Relaxed structures: Pmc21 AlGaN2(010) [wurtzite (10-10)] on Fm-3m KCl(100)

6 cells of AlGaN2(010) on 5 of KCl(100), with [100] along [001]; the film is strained by +2.2% and −0.7% in the plane and −0.2% along its normal. The learned potential PET-MAD placed the film on the substrate, for up to three pairs of terminations. DFT then relaxed up to 6 Å on each side of the interface, with the rest of the substrate held and the rest of the film rigid, and the same atoms of each slab alone.

The interface (48 Al, 30 Cl, 48 Ga, 30 K and 96 N atoms), relaxed in r2SCAN+rVV10:
252
Lattice="4.4126 4.4126 0 -13.2377 8.8252 0 0 0 51.84" pbc="T T F"
Cl -0.003 0.002 6.81
K -2.207 2.208 6.836
K 2.205 2.208 6.836
Cl -4.415 4.414 6.81
Cl -0.003 4.414 6.81
K -6.62 6.621 6.836
K -2.207 6.621 6.836
Cl -8.828 8.827 6.81
Cl -4.415 8.827 6.81
K -6.62 11.033 6.836
K 0.007 0.005 9.928
Cl -2.204 2.209 9.928
Cl 2.209 2.209 9.928
K -4.405 4.418 9.928
K 0.007 4.418 9.928
Cl -6.617 6.622 9.928
Cl -2.204 6.622 9.928
K -8.818 8.83 9.928
K -4.405 8.83 9.928
Cl -6.617 11.035 9.928
Cl 0 0 13.052
K -2.206 2.206 13.052
K 2.206 2.206 13.052
Cl -4.413 4.413 13.052
Cl 0 4.413 13.052
K -6.619 6.619 13.052
K -2.206 6.619 13.052
Cl -8.825 8.825 13.052
Cl -4.413 8.825 13.052
K -6.619 11.031 13.052
K 0 0 16.172
Cl -2.206 2.206 16.172
Cl 2.206 2.206 16.172
K -4.413 4.413 16.172
K 0 4.413 16.172
Cl -6.619 6.619 16.172
Cl -2.206 6.619 16.172
K -8.825 8.825 16.172
K -4.413 8.825 16.172
Cl -6.619 11.031 16.172
Cl -4.384 4.365 19.245
K -2.263 6.651 19.199
K -11.017 10.988 19.225
K -2.226 2.177 19.28
Cl -0.029 4.394 19.291
Cl 4.36 4.439 19.268
Cl -8.768 8.702 19.334
K -6.578 6.508 19.356
Cl -4.539 8.881 19.443
K -6.724 11.07 19.364
Cl -2.274 6.715 22.085
Cl -10.926 10.93 22.135
K -0.06 4.41 22.355
K -8.767 8.671 22.437
K -4.249 4.29 22.459
K -0.104 0.113 22.559
K -4.623 8.911 22.742
Cl -6.916 11.216 22.694
Cl -2.266 2.151 22.916
Cl -6.381 6.217 23.037
N -4.411 4.03 25.274
N 3.71 4.733 25.289
N -8.103 7.715 25.33
N -5.813 9.836 25.315
Ga -2.002 1.633 25.353
N 1.469 2.548 25.374
Ga -5.716 5.341 25.351
N -2.176 6.192 25.372
Ga -7.107 11.146 25.362
Ga 0.206 3.814 25.636
Ga -3.442 7.464 25.594
Ga -9.37 8.98 25.626
Al 0.8 0.99 26.095
Al 3.036 3.223 26.074
Al -2.883 4.664 26.092
Al -8.738 6.146 26.099
Al -0.64 6.909 26.074
Al -6.531 8.349 26.097
N -1.527 3.304 26.186
N 0.727 5.555 26.161
N -5.184 6.989 26.184
N -11.088 8.439 26.164
N -2.961 9.213 26.165
N -8.82 10.703 26.151
N 0.345 1.463 27.925
N 2.564 3.679 27.915
N -3.334 5.14 27.926
N -9.213 6.617 27.922
N -1.113 7.359 27.916
N -7.004 8.827 27.921
Al -1.01 2.804 27.987
Al 1.224 5.037 27.977
Al -4.682 6.481 27.983
Al -10.57 7.951 27.984
Al -2.453 8.709 27.976
Al -8.336 10.185 27.979
Ga 1.93 2.099 28.834
N -2.548 2.16 28.832
Ga -3.953 3.564 28.846
Ga 4.136 4.3 28.845
N -0.332 4.363 28.808
N -6.229 5.841 28.827
Ga -1.745 5.773 28.83
Ga -7.632 7.247 28.843
N -4.009 8.038 28.812
Ga -5.416 9.442 28.84
N -9.897 9.512 28.801
N -7.696 11.722 28.83
Ga -2.103 1.717 30.67
N 1.507 2.523 30.701
Ga 0.103 3.923 30.67
N -4.376 3.994 30.701
N 3.713 4.729 30.701
Ga -5.781 5.394 30.67
N -2.17 6.2 30.701
Ga -3.574 7.6 30.67
N -8.054 7.671 30.701
Ga -9.458 9.071 30.67
N -5.847 9.877 30.701
Ga -7.252 11.277 30.67
Al 0.842 0.981 31.572
Al 3.049 3.187 31.572
N -1.485 3.3 31.61
Al -2.835 4.658 31.572
N 0.721 5.506 31.61
Al -8.718 6.129 31.572
Al -0.629 6.864 31.572
N -5.162 6.977 31.61
Al -6.512 8.335 31.572
N -11.045 8.448 31.61
N -2.956 9.183 31.61
N -8.839 10.654 31.61
N 0.352 1.464 33.33
N 2.558 3.671 33.33
N -3.325 5.141 33.33
N -9.209 6.612 33.33
N -1.119 7.348 33.33
N -7.002 8.819 33.33
Al -0.999 2.821 33.37
Al 1.207 5.028 33.37
Al -4.676 6.499 33.37
Al -10.559 7.969 33.37
Al -2.47 8.705 33.37
Al -8.353 10.176 33.37
N -2.54 2.158 34.242
N -0.334 4.364 34.242
N -6.217 5.835 34.242
N -4.011 8.041 34.242
N -9.895 9.512 34.242
N -7.688 11.718 34.242
Ga 1.94 2.088 34.271
Ga -3.944 3.559 34.271
Ga 4.146 4.294 34.271
Ga -1.738 5.765 34.271
Ga -7.621 7.236 34.271
Ga -5.415 9.442 34.271
Ga -2.103 1.717 36.093
N 1.507 2.523 36.124
Ga 0.103 3.923 36.093
N -4.376 3.994 36.124
N 3.713 4.729 36.124
Ga -5.781 5.394 36.093
N -2.17 6.2 36.124
Ga -3.574 7.6 36.093
N -8.054 7.671 36.124
Ga -9.458 9.071 36.093
N -5.847 9.877 36.124
Ga -7.252 11.277 36.093
Al 0.842 0.981 36.995
Al 3.049 3.187 36.995
N -1.485 3.3 37.033
Al -2.835 4.658 36.995
N 0.721 5.506 37.033
Al -8.718 6.129 36.995
Al -0.629 6.864 36.995
N -5.162 6.977 37.033
Al -6.512 8.335 36.995
N -11.045 8.448 37.033
N -2.956 9.183 37.033
N -8.839 10.654 37.033
N 0.352 1.464 38.753
Al -0.999 2.821 38.794
N 2.558 3.671 38.753
Al 1.207 5.028 38.794
N -3.325 5.141 38.753
Al -4.676 6.499 38.794
N -9.209 6.612 38.753
N -1.119 7.348 38.753
Al -10.559 7.969 38.794
Al -2.47 8.705 38.794
N -7.002 8.819 38.753
Al -8.353 10.176 38.794
Ga 1.94 2.088 39.694
N -2.54 2.158 39.665
Ga -3.944 3.559 39.694
Ga 4.146 4.294 39.694
N -0.334 4.364 39.665
N -6.217 5.835 39.665
Ga -1.738 5.765 39.694
Ga -7.621 7.236 39.694
N -4.011 8.041 39.665
Ga -5.415 9.442 39.694
N -9.895 9.512 39.665
N -7.688 11.718 39.665
Ga -2.118 1.732 41.526
N 1.496 2.53 41.545
Ga 0.089 3.939 41.526
N -4.388 4.001 41.545
N 3.702 4.736 41.545
Ga -5.795 5.41 41.526
N -2.182 6.207 41.545
Ga -3.589 7.616 41.526
N -8.065 7.678 41.545
Ga -9.472 9.087 41.526
N -5.859 9.884 41.545
Ga -7.266 11.293 41.526
Al 0.845 0.976 42.368
Al 3.051 3.182 42.368
Al -2.832 4.653 42.368
Al -8.716 6.123 42.368
Al -0.626 6.859 42.368
Al -6.509 8.33 42.368
N -1.488 3.309 42.45
N 0.719 5.515 42.45
N -5.165 6.986 42.45
N -11.048 8.457 42.45
N -2.958 9.192 42.45
N -8.842 10.663 42.45
N 0.339 1.482 44.188
N 2.546 3.688 44.188
N -3.338 5.159 44.188
N -9.221 6.63 44.188
N -1.132 7.365 44.188
N -7.015 8.836 44.188
Al -1.014 2.836 44.288
Al 1.192 5.042 44.288
Al -4.691 6.513 44.288
Al -10.575 7.984 44.288
Al -2.485 8.719 44.288
Al -8.368 10.19 44.288
Ga -3.819 3.433 44.828
Ga -1.613 5.639 44.828
Ga -7.496 7.11 44.828
Ga -5.29 9.316 44.828
Ga -11.173 10.787 44.828
Ga -8.967 12.993 44.828
N -2.548 2.162 45.036
N -0.341 4.368 45.036
N -6.225 5.839 45.036
N -4.018 8.045 45.036
N -9.902 9.516 45.036
N -7.696 11.722 45.036

The strained slab of Pmc21 AlGaN2(010) [wurtzite (10-10)] alone (48 Al, 48 Ga and 96 N atoms), relaxed in r2SCAN+rVV10:
192
Lattice="4.4126 4.4126 0 -13.2377 8.8252 0 0 0 33.6" pbc="T T F"
N 1.485 2.539 6.945
N -4.399 4.01 6.945
N 3.691 4.745 6.945
N -2.192 6.216 6.945
N -8.076 7.687 6.945
N -5.87 9.893 6.945
Ga -1.993 1.604 7.142
Ga 0.214 3.81 7.142
Ga -5.67 5.281 7.142
Ga -3.464 7.487 7.142
Ga -9.347 8.958 7.142
Ga -7.141 11.164 7.142
Al 0.813 1.004 7.688
Al 3.02 3.21 7.688
Al -2.864 4.681 7.688
Al -8.747 6.152 7.688
Al -0.657 6.888 7.688
Al -6.541 8.358 7.688
N -1.508 3.325 7.79
N 0.698 5.532 7.79
N -5.185 7.003 7.79
N -11.069 8.473 7.79
N -2.979 9.209 7.79
N -8.862 10.68 7.79
N 0.346 1.471 9.535
N 2.553 3.678 9.535
N -3.331 5.149 9.535
N -9.214 6.619 9.535
N -1.125 7.355 9.535
N -7.008 8.826 9.535
Al -1 2.817 9.606
Al 1.206 5.023 9.606
Al -4.677 6.494 9.606
Al -10.561 7.965 9.606
Al -2.471 8.7 9.606
Al -8.354 10.171 9.606
N -2.551 2.162 10.438
N -0.345 4.368 10.438
N -6.228 5.839 10.438
N -4.022 8.045 10.438
N -9.905 9.516 10.438
N -7.699 11.723 10.438
Ga 1.925 2.099 10.454
Ga -3.958 3.57 10.454
Ga 4.131 4.305 10.454
Ga -1.752 5.776 10.454
Ga -7.636 7.247 10.454
Ga -5.429 9.453 10.454
Ga -2.109 1.72 12.288
N 1.501 2.526 12.319
Ga 0.097 3.926 12.288
N -4.382 3.997 12.319
N 3.708 4.732 12.319
Ga -5.787 5.397 12.288
N -2.176 6.203 12.319
Ga -3.58 7.604 12.288
N -8.059 7.674 12.319
Ga -9.464 9.074 12.288
N -5.853 9.88 12.319
Ga -7.257 11.281 12.288
Al 0.836 0.984 13.19
Al 3.043 3.19 13.19
N -1.491 3.303 13.228
Al -2.841 4.661 13.19
N 0.716 5.509 13.228
Al -8.724 6.132 13.19
Al -0.635 6.867 13.19
N -5.168 6.98 13.228
Al -6.518 8.338 13.19
N -11.051 8.451 13.228
N -2.962 9.186 13.228
N -8.845 10.657 13.228
N 0.346 1.468 14.947
N 2.553 3.674 14.947
N -3.331 5.145 14.947
N -9.214 6.615 14.947
N -1.124 7.351 14.947
N -7.008 8.822 14.947
Al -1.005 2.825 14.989
Al 1.202 5.031 14.989
Al -4.682 6.502 14.989
Al -10.565 7.973 14.989
Al -2.475 8.708 14.989
Al -8.359 10.179 14.989
Ga 1.934 2.091 15.889
N -2.546 2.161 15.86
Ga -3.95 3.562 15.889
Ga 4.14 4.298 15.889
N -0.34 4.367 15.86
N -6.223 5.838 15.86
Ga -1.743 5.768 15.889
Ga -7.627 7.239 15.889
N -4.017 8.045 15.86
Ga -5.42 9.445 15.889
N -9.9 9.515 15.86
N -7.694 11.722 15.86
Ga -2.109 1.72 17.711
N 1.501 2.526 17.742
Ga 0.097 3.926 17.711
N -4.382 3.997 17.742
N 3.708 4.732 17.742
Ga -5.787 5.397 17.711
N -2.176 6.203 17.742
Ga -3.58 7.604 17.711
N -8.059 7.674 17.742
Ga -9.464 9.074 17.711
N -5.853 9.88 17.742
Ga -7.257 11.281 17.711
Al 0.836 0.984 18.613
Al 3.043 3.19 18.613
Al -2.841 4.661 18.613
Al -8.724 6.132 18.613
Al -0.635 6.867 18.613
Al -6.518 8.338 18.613
N -1.491 3.303 18.651
N 0.716 5.509 18.651
N -5.168 6.98 18.651
N -11.051 8.451 18.651
N -2.962 9.186 18.651
N -8.845 10.657 18.651
N 0.346 1.468 20.371
Al -1.005 2.825 20.412
N 2.553 3.674 20.371
Al 1.202 5.031 20.412
N -3.331 5.145 20.371
Al -4.682 6.502 20.412
N -9.214 6.615 20.371
N -1.124 7.351 20.371
Al -10.565 7.973 20.412
Al -2.475 8.708 20.412
N -7.008 8.822 20.371
Al -8.359 10.179 20.412
Ga 1.934 2.091 21.312
N -2.546 2.161 21.283
Ga -3.95 3.562 21.312
Ga 4.14 4.298 21.312
N -0.34 4.367 21.283
N -6.223 5.838 21.283
Ga -1.743 5.768 21.312
Ga -7.627 7.239 21.312
N -4.017 8.045 21.283
Ga -5.42 9.445 21.312
N -9.9 9.515 21.283
N -7.694 11.722 21.283
Ga -2.123 1.736 23.145
Ga 0.083 3.942 23.145
Ga -5.801 5.413 23.145
Ga -3.594 7.619 23.145
Ga -9.478 9.09 23.145
Ga -7.271 11.296 23.145
N 1.49 2.533 23.163
N -4.394 4.004 23.163
N 3.696 4.739 23.163
N -2.187 6.21 23.163
N -8.071 7.681 23.163
N -5.865 9.887 23.163
Al 0.839 0.979 23.986
Al 3.046 3.185 23.986
Al -2.838 4.656 23.986
Al -8.721 6.127 23.986
Al -0.632 6.862 23.986
Al -6.515 8.333 23.986
N -1.493 3.312 24.069
N 0.713 5.518 24.069
N -5.17 6.989 24.069
N -11.054 8.46 24.069
N -2.964 9.195 24.069
N -8.848 10.666 24.069
N 0.333 1.485 25.805
N 2.54 3.692 25.805
N -3.344 5.162 25.805
N -9.227 6.633 25.805
N -1.137 7.369 25.805
N -7.021 8.839 25.805
Al -1.02 2.839 25.906
Al 1.187 5.045 25.906
Al -4.697 6.516 25.906
Al -10.58 7.987 25.906
Al -2.49 8.722 25.906
Al -8.374 10.193 25.906
Ga -3.825 3.436 26.446
Ga -1.619 5.642 26.446
Ga -7.502 7.113 26.446
Ga -5.296 9.319 26.446
Ga -11.179 10.79 26.446
Ga -8.973 12.996 26.446
N -2.553 2.165 26.654
N -0.347 4.371 26.654
N -6.231 5.842 26.654
N -4.024 8.049 26.654
N -9.908 9.519 26.654
N -7.701 11.726 26.654
